Relaxed surfaces of Na2Mo2O7 (Cmce)

Miller indices refer to the conventional cell with roughly a = 7.2 Å, b = 11.8 Å, c = 14.7 Å. A slab's termination, or an adsorbate's site, needn't be the most stable one. Unless it was free, the lattice is the bulk crystal's, which may come from another functional.

A (001) slab (8 Mo, 8 Na and 28 O atoms), relaxed in r2SCAN with the first 23 atoms held:
44
Lattice="6.9259 0 0 -3.2055 6.1395 0 0 0 29.466" pbc="T T F"
Mo 4.42 1.518 11.157
O 3.109 2.313 11.976
O 5.514 0.856 12.368
Na 0.92 1.519 12.396
Na 2.8 4.621 12.396
O -1.794 5.284 12.424
O 0.611 3.826 12.816
Mo -0.7 4.621 13.635
Na 5.126 1.091 14.684
O -1.591 3.47 14.674
O -0.092 5.944 14.674
O 0.681 1.268 14.782
O 2.912 4.949 14.782
O 3.12 2.306 15.616
Mo 1.782 1.019 16.082
Mo 3.642 4.089 16.082
O -1.946 5.376 16.548
O 1.052 1.879 17.382
O 2.541 4.337 17.382
O 3.475 0.4 17.49
O 4.974 2.874 17.49
Na 0.06 4.161 17.481
Mo 4.366 1.551 18.529
O 2.596 4.465 7.322
O 1.051 1.747 7.37
O 5.554 0.855 8.293
Mo 0.075 2.034 8.708
Mo 1.91 5.132 8.704
O 0.311 3.999 8.773
O 0.918 1.271 9.993
O 3 4.702 9.956
O 3.82 0.161 10.143
Na -1.426 5.059 10.101
O 5.35 2.693 10.186
O 5.651 0.775 19.425
Na 0.963 1.514 19.71
O 3.279 2.209 19.748
Na 2.83 4.585 19.706
O 0.533 3.882 19.756
O -1.944 5.369 20.209
Mo -0.576 4.548 20.999
Na 4.484 1.482 21.758
O -1.157 3.22 21.984
O 0.323 5.685 21.985

A (001) slab (8 Mo, 8 Na and 28 O atoms), relaxed in r2SCAN with the first 23 atoms held:
44
Lattice="6.9259 0 0 -3.2055 6.1395 0 0 0 29.466" pbc="T T F"
Mo 4.42 1.518 9.986
O 3.109 2.313 10.805
O 5.514 0.856 11.198
Na 0.92 1.519 11.225
Na 2.8 4.621 11.225
O -1.794 5.284 11.253
O 0.611 3.826 11.645
Mo -0.7 4.621 12.464
Na 5.126 1.091 13.513
O -1.591 3.47 13.503
O -0.092 5.944 13.503
O 0.681 1.268 13.612
O 2.912 4.949 13.612
O 3.12 2.306 14.445
Mo 1.782 1.019 14.912
Mo 3.642 4.089 14.912
O -1.946 5.376 15.378
O 1.052 1.879 16.211
O 2.541 4.337 16.211
O 3.475 0.4 16.32
O 4.974 2.874 16.32
Na 0.06 4.161 16.31
Mo 4.366 1.551 17.359
O 0.995 1.849 6.188
O 2.524 4.422 6.172
O 5.635 0.79 7.184
Mo 0.079 2.058 7.583
Mo 1.928 5.126 7.579
O 0.363 3.977 7.74
O 0.977 1.272 8.821
O 3.046 4.682 8.806
Na -1.434 5.067 8.937
O 3.82 0.156 8.987
O 5.351 2.684 8.996
O 5.656 0.77 18.237
Na 0.961 1.513 18.531
Na 2.826 4.59 18.531
O 3.281 2.209 18.58
O 0.532 3.876 18.592
O -1.94 5.374 19.037
Mo -0.578 4.548 19.829
Na 4.426 1.515 20.628
O -1.169 3.218 20.807
O 0.327 5.687 20.808

A (001) slab (8 Mo, 8 Na and 28 O atoms), relaxed in r2SCAN with the first 12 atoms held:
44
Lattice="6.9259 0 0 -3.2055 6.1395 0 0 0 29.466" pbc="T T F"
O 0.995 1.849 6.181
O 2.524 4.422 6.165
O 5.635 0.79 7.177
Mo 0.079 2.058 7.576
Mo 1.928 5.126 7.572
O 0.363 3.977 7.733
O 0.977 1.272 8.814
O 3.046 4.682 8.799
Na -1.434 5.067 8.93
O 3.82 0.156 8.98
O 5.351 2.684 8.989
Mo 4.42 1.518 9.979
O 3.127 2.301 10.835
O 5.526 0.845 11.173
Na 0.93 1.526 11.217
Na 2.798 4.606 11.213
O -1.805 5.289 11.248
O 0.605 3.83 11.62
Mo -0.702 4.622 12.45
Na 5.129 1.087 13.488
O -1.587 3.465 13.489
O -0.087 5.942 13.489
O 0.686 1.263 13.585
O 2.919 4.945 13.584
O 3.126 2.302 14.436
Mo 1.78 1.018 14.89
Mo 3.642 4.089 14.889
O -1.942 5.373 15.355
O 1.033 1.877 16.18
O 2.534 4.354 16.179
O 3.457 0.419 16.344
O 4.948 2.88 16.344
Na 0.041 4.171 16.396
Mo 4.326 1.575 17.391
O 5.613 0.795 18.281
Na 0.93 1.519 18.525
Na 2.804 4.611 18.524
O 3.231 2.238 18.601
O 0.522 3.881 18.64
O -1.955 5.381 19.029
Mo -0.608 4.565 19.856
Na 4.375 1.545 20.651
O -1.219 3.248 20.837
O 0.276 5.716 20.837

A (001) slab with H added as an adsorbate (1 H, 8 Mo, 8 Na and 28 O atoms, net moment 1 μB), relaxed in r2SCAN with the first 11 atoms held:
45
Lattice="6.9259 0 0 -3.2055 6.1395 0 0 0 29.466" pbc="T T F"
O -1.169 3.218 6.166
O 0.327 5.687 6.165
Na 4.426 1.515 6.345
Mo -0.578 4.548 7.144
O -1.94 5.374 7.936
Na 0.961 1.513 8.442
O 3.281 2.209 8.393
O 0.532 3.876 8.381
Na 2.826 4.59 8.442
O 5.656 0.77 8.736
Mo 4.366 1.551 9.614
Na 0.084 4.146 10.633
O 3.507 0.401 10.676
O 4.987 2.847 10.668
O 1.09 1.853 10.809
O 2.588 4.33 10.821
O -1.904 5.355 11.595
Mo 1.837 0.986 12.091
Mo 3.695 4.063 12.109
O 3.151 2.293 12.609
O 0.729 1.228 13.384
O 2.969 4.936 13.4
O -1.533 3.458 13.497
O -0.035 5.907 13.505
Na 5.174 1.084 13.58
Mo -0.611 4.575 14.552
O 0.718 3.749 15.313
Na 1.096 1.466 15.682
Na 2.921 4.516 15.724
O -1.669 5.226 15.799
O 5.738 0.842 15.911
O 3.265 2.17 16.194
Mo 4.521 1.352 17.082
O 0.639 6.077 17.837
O 3.166 4.546 17.954
Na -1.364 4.936 18.304
O 5.312 2.418 18.363
O 0.596 3.655 19.225
Mo 2.201 4.611 19.395
O 1.266 1.006 19.629
H 2.048 1.552 19.796
Mo -0.388 1.994 19.913
O 5.669 0.199 19.985
O 3.047 3.613 20.477
O -0.7 2.519 21.454

A (001) slab with H added as an adsorbate (1 H, 8 Mo, 8 Na and 28 O atoms, net moment 1 μB), relaxed in r2SCAN with the first 12 atoms held:
45
Lattice="6.9259 0 0 -3.2055 6.1395 0 0 0 29.466" pbc="T T F"
O 0.995 1.849 6.181
O 2.524 4.422 6.165
O 5.635 0.79 7.177
Mo 0.079 2.058 7.576
Mo 1.928 5.126 7.572
O 0.363 3.977 7.733
O 0.977 1.272 8.814
O 3.046 4.682 8.799
Na -1.434 5.067 8.93
O 3.82 0.156 8.98
O 5.351 2.684 8.989
Mo 4.42 1.518 9.979
O 3.128 2.301 10.837
O 5.53 0.848 11.172
Na 0.932 1.531 11.211
Na 2.805 4.61 11.204
O -1.803 5.286 11.251
O 0.616 3.842 11.592
Mo -0.682 4.627 12.441
Na 5.151 1.089 13.476
O -1.535 3.473 13.516
O -0.065 5.944 13.477
O 0.695 1.314 13.57
O 2.953 4.933 13.562
O 3.233 2.249 14.457
Mo 1.789 1.05 14.866
Mo 3.699 4.093 14.859
O -1.895 5.412 15.392
O 1.056 1.937 16.168
O 2.586 4.341 16.175
Na 0.134 4.19 16.259
O 5.012 2.896 16.449
O 3.509 0.437 16.488
Mo 4.382 1.604 17.481
O 5.665 0.836 18.436
Na 1.019 1.571 18.419
Na 2.933 4.645 18.398
O 3.292 2.282 18.713
O 0.583 3.961 18.663
O -1.916 5.468 19.212
Mo -0.509 4.648 19.872
Na 4.68 1.565 20.549
O -1.005 3.363 20.986
O 0.463 5.758 21.175
H 0.41 5.357 22.054

A (001) slab with H added as an adsorbate (1 H, 8 Mo, 8 Na and 28 O atoms, net moment 1 μB), relaxed in r2SCAN with the first 11 atoms held:
45
Lattice="6.9259 0 0 -3.2055 6.1395 0 0 0 29.466" pbc="T T F"
O -1.169 3.218 6.166
O 0.327 5.687 6.165
Na 4.426 1.515 6.345
Mo -0.578 4.548 7.144
O -1.94 5.374 7.936
Na 0.961 1.513 8.442
O 3.281 2.209 8.393
O 0.532 3.876 8.381
Na 2.826 4.59 8.442
O 5.656 0.77 8.736
Mo 4.366 1.551 9.614
Na 0.07 4.152 10.625
O 3.5 0.403 10.67
O 4.977 2.849 10.676
O 1.078 1.859 10.782
O 2.563 4.332 10.814
O -1.944 5.37 11.575
Mo 1.81 0.997 12.077
Mo 3.676 4.067 12.098
O 3.119 2.298 12.596
O 0.691 1.247 13.361
O 2.957 4.927 13.402
Na 5.138 1.064 13.493
O -1.542 3.452 13.474
O -0.077 5.922 13.464
Mo -0.655 4.599 14.522
O 0.676 3.821 15.324
Na 1.021 1.523 15.652
O -1.737 5.257 15.746
O 5.508 0.752 15.816
Na 2.854 4.634 15.824
O 3.245 2.403 16.167
Mo 4.512 1.57 17.017
O 1.086 1.265 17.9
O -1.384 2.685 17.892
Na -1.421 5.062 18.106
O 3.847 0.367 18.226
O 3.261 5.017 18.738
O 0.639 3.937 19.044
Mo 0.581 2.133 19.295
Mo 1.779 5.48 19.569
O 5.99 1.26 20.197
O 1.77 1.826 20.449
H 6.049 1.134 21.155
O 1.585 5.338 21.255

A (001) slab with H added as an adsorbate (1 H, 8 Mo, 8 Na and 28 O atoms, net moment 1 μB), relaxed in r2SCAN with the first 11 atoms held:
45
Lattice="6.9259 0 0 -3.2055 6.1395 0 0 0 29.466" pbc="T T F"
O -1.169 3.218 6.166
O 0.327 5.687 6.165
Na 4.426 1.515 6.345
Mo -0.578 4.548 7.144
O -1.94 5.374 7.936
Na 0.961 1.513 8.442
O 3.281 2.209 8.393
O 0.532 3.876 8.381
Na 2.826 4.59 8.442
O 5.656 0.77 8.736
Mo 4.366 1.551 9.614
Na 0.079 4.149 10.618
O 3.493 0.397 10.661
O 4.985 2.861 10.656
O 1.074 1.852 10.796
O 2.576 4.333 10.798
O -1.902 5.349 11.642
Mo 1.809 0.998 12.094
Mo 3.669 4.075 12.101
O 3.146 2.29 12.557
O 0.696 1.247 13.384
O 2.932 4.948 13.389
O -1.582 3.462 13.524
O -0.074 5.938 13.547
Na 5.148 1.09 13.575
Mo -0.671 4.594 14.571
O 0.653 3.767 15.338
Na 1.036 1.484 15.687
Na 2.85 4.546 15.722
O -1.748 5.24 15.804
O 5.678 0.859 15.912
O 3.214 2.221 16.149
Mo 4.443 1.386 17.056
O 0.512 6.12 17.773
O 3.042 4.544 17.966
O 5.23 2.457 18.344
Na -1.474 4.968 18.291
O 0.464 3.74 19.314
Mo 2.1 4.63 19.423
O 1.132 1.007 19.563
H 1.934 1.507 19.776
Mo -0.505 2.012 19.902
O 5.469 0.24 19.965
O 2.966 3.665 20.519
O -0.818 2.503 21.452

A (001) slab with H added as an adsorbate (1 H, 8 Mo, 8 Na and 28 O atoms, net moment 1 μB), relaxed in r2SCAN with the first 11 atoms held:
45
Lattice="6.9259 0 0 -3.2055 6.1395 0 0 0 29.466" pbc="T T F"
O -1.169 3.218 6.166
O 0.327 5.687 6.165
Na 4.426 1.515 6.345
Mo -0.578 4.548 7.144
O -1.94 5.374 7.936
Na 0.961 1.513 8.442
O 3.281 2.209 8.393
O 0.532 3.876 8.381
Na 2.826 4.59 8.442
O 5.656 0.77 8.736
Mo 4.366 1.551 9.614
Na 0.079 4.149 10.621
O 3.491 0.395 10.654
O 4.984 2.859 10.662
O 1.071 1.853 10.795
O 2.566 4.335 10.806
O -1.915 5.353 11.64
Mo 1.805 1.002 12.099
Mo 3.668 4.074 12.1
O 3.149 2.285 12.552
O 0.698 1.255 13.391
O 2.94 4.929 13.402
Na 5.148 1.066 13.501
O -1.567 3.455 13.531
O -0.071 5.935 13.496
Mo -0.674 4.622 14.552
O 0.651 3.846 15.37
Na 0.946 1.533 15.742
O 5.54 0.749 15.823
Na 2.857 4.569 15.772
O -1.766 5.299 15.757
O 3.177 2.271 16.084
Mo 4.475 1.543 16.979
O 5.402 2.788 17.765
O 1.035 1.331 18.04
Na -1.389 5.105 18.105
O 3.862 0.247 18.16
O 3.11 4.705 18.527
O 0.422 3.956 19.335
Mo 1.843 5.381 19.434
Mo 0.362 2.078 19.453
O 5.818 1.034 19.886
O 1.48 1.721 20.668
O 1.894 5.04 21.296
H 2.37 5.709 21.805
